Relaxed structures: CsK2At3

Films of CsK2At3 with (10-10) faces were cut to different thicknesses. Each has the bulk's composition, and bare surfaces. Indices refer to the conventional cell of the ordered crystal (P-3m1). On the cubic axes of the simpler crystal in which K and Cs aren't told apart, (10-10) is of the type {211}. The in-plane lattice was held at the bulk's, and all atoms relaxed.

CsK2At3 (P-3m1), relaxed in r2SCAN+rVV10:
{"group": "P-3m1", "cell": {"a": 5.205, "c": 12.918}, "sites": [["At", "1b", 0, 0, 0.5], ["At", "2d", "1/3", "2/3", 0.8102], ["Cs", "1a", 0, 0, 0], ["K", "2d", "1/3", "2/3", 0.3446]]}

The (10-10) surface of CsK2At3 (P-3m1), 4.5 Å film, relaxed in HSE06:
6
Lattice="5.3241 0 0 0 13.1244 0 0 0 16.0103" pbc="T T F"
At 0 11.51 5.782
K 0 8.266 6.403
Cs 2.662 0 8.005
At 2.662 6.562 8.005
K 0 4.858 9.607
At 0 1.614 10.228

The (10-10) surface of CsK2At3 (P-3m1), 4.5 Å film, relaxed in PBEsol:
6
Lattice="5.2137 0 0 0 12.8398 0 0 0 16.0103" pbc="T T F"
At 0 11.308 5.768
K 0 8.098 6.395
Cs 2.607 0 8.005
At 2.607 6.42 8.005
K 0 4.742 9.615
At 0 1.531 10.242

The (10-10) surface of CsK2At3 (P-3m1), 4.5 Å film, relaxed in r2SCAN:
6
Lattice="5.2846 0 0 0 13.0828 0 0 0 16.0103" pbc="T T F"
At 0 11.453 5.763
K 0 8.193 6.33
Cs 2.642 0 8.005
At 2.642 6.541 8.005
K 0 4.89 9.68
At 0 1.63 10.248

The (10-10) surface of CsK2At3 (P-3m1), 4.5 Å film, relaxed in r2SCAN+rVV10:
6
Lattice="5.2051 0 0 0 12.9163 0 0 0 16.0103" pbc="T T F"
At 0 11.323 5.733
K 0 8.07 6.281
Cs 2.603 0 8.005
At 2.603 6.458 8.005
K 0 4.847 9.729
At 0 1.593 10.278

The (10-10) surface of CsK2At3 (P-3m1), 9.0 Å film, relaxed in r2SCAN+rVV10:
12
Lattice="5.2051 0 0 0 12.9163 0 0 0 20.5257" pbc="T T F"
At 0 10.119 6.517
K 0 5.206 6.851
Cs 2.603 12.411 7.889
At 2.603 6.686 8.357
At 0 2.324 8.973
K 0 8.768 9.699
K 2.603 4.148 10.827
At 2.603 10.592 11.553
At 0 6.23 12.168
Cs 0 0.506 12.636
K 2.603 7.71 13.675
At 2.603 2.797 14.008

The (10-10) surface of CsK2At3 (P-3m1), 13.5 Å film, relaxed in HSE06:
18
Lattice="5.3241 0 0 0 13.1244 0 0 0 25.0411" pbc="T T F"
At 0 10.468 6.398
K 0 4.982 6.886
Cs 2.662 12.729 7.678
At 2.662 6.628 8.152
At 0 2.362 9.183
K 0 8.794 9.479
K 2.662 4.457 11.015
At 2.662 10.722 11.079
Cs 0 0 12.521
At 0 6.562 12.521
At 2.662 2.402 13.962
K 2.662 8.668 14.026
K 0 4.33 15.562
At 0 10.763 15.858
At 2.662 6.496 16.889
Cs 2.662 0.395 17.363
K 0 8.142 18.155
At 0 2.657 18.643

The (10-10) surface of CsK2At3 (P-3m1), 13.5 Å film, relaxed in PBEsol:
18
Lattice="5.2137 0 0 0 12.8398 0 0 0 25.0411" pbc="T T F"
At 0 10.173 6.52
K 0 4.886 6.955
Cs 2.607 12.441 7.773
At 2.607 6.522 8.237
At 0 2.299 9.247
K 0 8.586 9.58
K 2.607 4.35 11.023
At 2.607 10.49 11.106
Cs 0 0 12.521
At 0 6.42 12.521
At 2.607 2.35 13.936
K 2.607 8.49 14.018
K 0 4.254 15.461
At 0 10.54 15.794
At 2.607 6.318 16.804
Cs 2.607 0.399 17.268
K 0 7.954 18.086
At 0 2.667 18.521

The (10-10) surface of CsK2At3 (P-3m1), 13.5 Å film, relaxed in r2SCAN:
18
Lattice="5.2846 0 0 0 13.0828 0 0 0 25.0411" pbc="T T F"
At 0 10.37 6.427
K 0 4.989 6.88
Cs 2.642 12.694 7.692
At 2.642 6.621 8.2
At 0 2.365 9.207
K 0 8.741 9.522
K 2.642 4.436 11.023
At 2.642 10.676 11.074
Cs 0 0 12.521
At 0 6.541 12.521
At 2.642 2.407 13.967
K 2.642 8.647 14.018
K 0 4.342 15.519
At 0 10.718 15.834
At 2.642 6.461 16.841
Cs 2.642 0.388 17.349
K 0 8.094 18.161
At 0 2.713 18.614

The (10-10) surface of CsK2At3 (P-3m1), 13.5 Å film, relaxed in r2SCAN+rVV10:
18
Lattice="5.2051 0 0 0 12.9163 0 0 0 25.0411" pbc="T T F"
At 0 10.18 6.478
K 0 4.926 6.889
Cs 2.603 12.525 7.741
At 2.603 6.544 8.255
At 0 2.331 9.251
K 0 8.613 9.573
K 2.603 4.366 11.033
At 2.603 10.539 11.081
Cs 0 0 12.521
At 0 6.458 12.521
At 2.603 2.377 13.96
K 2.603 8.55 14.008
K 0 4.303 15.468
At 0 10.586 15.79
At 2.603 6.372 16.786
Cs 2.603 0.391 17.3
K 0 7.991 18.152
At 0 2.737 18.563

The (10-10) surface of CsK2At3 (P-3m1), 18.1 Å film, relaxed in HSE06:
24
Lattice="5.3241 0 0 0 13.1244 0 0 0 29.5565" pbc="T T F"
At 0 10.36 6.363
K 0 5.119 6.865
Cs 2.662 12.664 7.6
At 2.662 6.659 8.239
At 0 2.37 9.069
K 0 8.826 9.521
K 2.662 4.383 10.991
At 2.662 10.767 11.068
Cs 0 0.1 12.435
At 0 6.493 12.466
K 2.662 8.568 13.984
At 2.662 2.464 14.065
At 0 10.661 15.491
K 0 4.556 15.573
At 2.662 6.631 17.091
Cs 2.662 13.025 17.121
At 0 2.358 18.489
K 0 8.742 18.565
K 2.662 4.298 20.035
At 2.662 10.754 20.488
At 0 6.465 21.317
Cs 0 0.461 21.956
K 2.662 8.005 22.692
At 2.662 2.764 23.193

The (10-10) surface of CsK2At3 (P-3m1), 18.1 Å film, relaxed in PBEsol:
24
Lattice="5.2137 0 0 0 12.8398 0 0 0 29.5565" pbc="T T F"
At 0 10.016 6.531
K 0 5.068 6.997
Cs 2.607 12.357 7.702
At 2.607 6.556 8.432
At 0 2.293 9.131
K 0 8.643 9.699
K 2.607 4.234 11.053
At 2.607 10.593 11.147
Cs 0 0.16 12.49
At 0 6.306 12.505
K 2.607 8.36 13.959
At 2.607 2.433 14.143
At 0 10.407 15.413
K 0 4.48 15.597
At 2.607 6.533 17.052
Cs 2.607 12.679 17.066
At 0 2.247 18.41
K 0 8.606 18.504
K 2.607 4.197 19.857
At 2.607 10.546 20.426
At 0 6.283 21.125
Cs 0 0.483 21.855
K 2.607 7.771 22.56
At 2.607 2.824 23.026

The (10-10) surface of CsK2At3 (P-3m1), 18.1 Å film, relaxed in r2SCAN:
24
Lattice="5.2846 0 0 0 13.0828 0 0 0 29.5565" pbc="T T F"
At 0 10.268 6.4
K 0 5.129 6.86
Cs 2.642 12.635 7.62
At 2.642 6.648 8.296
At 0 2.375 9.09
K 0 8.779 9.574
K 2.642 4.355 11.009
At 2.642 10.733 11.079
Cs 0 0.121 12.447
At 0 6.459 12.479
K 2.642 8.53 13.97
At 2.642 2.478 14.096
At 0 10.605 15.461
K 0 4.553 15.586
At 2.642 6.624 17.077
Cs 2.642 12.962 17.109
At 0 2.349 18.478
K 0 8.727 18.548
K 2.642 4.304 19.983
At 2.642 10.708 20.467
At 0 6.435 21.26
Cs 0 0.448 21.936
K 2.642 7.954 22.697
At 2.642 2.815 23.157

The (10-10) surface of CsK2At3 (P-3m1), 18.1 Å film, relaxed in r2SCAN+rVV10:
24
Lattice="5.2051 0 0 0 12.9163 0 0 0 29.5565" pbc="T T F"
At 0 10.006 6.501
K 0 5.127 6.916
Cs 2.603 12.425 7.686
At 2.603 6.567 8.452
At 0 2.323 9.124
K 0 8.656 9.705
K 2.603 4.237 11.06
At 2.603 10.626 11.137
Cs 0 0.161 12.48
At 0 6.332 12.512
K 2.603 8.4 13.951
At 2.603 2.457 14.159
At 0 10.46 15.397
K 0 4.517 15.605
At 2.603 6.584 17.044
Cs 2.603 12.755 17.076
At 0 2.291 18.419
K 0 8.68 18.496
K 2.603 4.261 19.852
At 2.603 10.593 20.432
At 0 6.35 21.105
Cs 0 0.492 21.87
K 2.603 7.789 22.641
At 2.603 2.911 23.056
